Relaxed surfaces of LiO2 (Pnnm)

Miller indices refer to the conventional cell with roughly a = 4.1 Å, b = 4.9 Å, c = 2.6 Å. A slab's termination, or an adsorbate's site, needn't be the most stable one. Unless it was free, the lattice is the bulk crystal's, which may come from another functional.

A (101) slab (12 Li and 24 O atoms), relaxed in r2SCAN:
36
Lattice="4.8919 0 0 0 4.8352 0 0 0 25.9667" pbc="T T F"
O 4.439 0.457 7.069
O 1.993 1.961 7.069
Li 1.5 0 7.371
Li 3.946 2.417 7.371
O 1.1 2.843 7.497
O 3.546 4.41 7.497
O 1.025 0.441 9.312
O 3.471 1.976 9.312
Li 0.635 2.425 9.597
Li 3.081 4.828 9.597
O 2.659 2.865 9.869
O 0.213 4.388 9.869
O 2.567 0.442 11.573
O 0.121 1.976 11.573
Li 2.165 2.42 11.853
Li 4.611 4.833 11.853
O 4.2 2.858 12.133
O 1.754 4.395 12.133
O 4.105 0.44 13.835
O 1.659 1.977 13.835
Li 1.253 0.001 14.114
Li 3.699 2.416 14.114
O 0.846 2.86 14.394
O 3.292 4.393 14.394
O 0.754 0.447 16.097
O 3.2 1.97 16.097
Li 2.783 0.007 16.37
Li 0.337 2.411 16.37
O 2.387 2.858 16.655
O 4.833 4.395 16.655
O 2.314 0.424 18.47
O 4.76 1.993 18.47
Li 4.362 0 18.597
Li 1.916 2.417 18.597
O 3.868 2.875 18.899
O 1.422 4.378 18.899
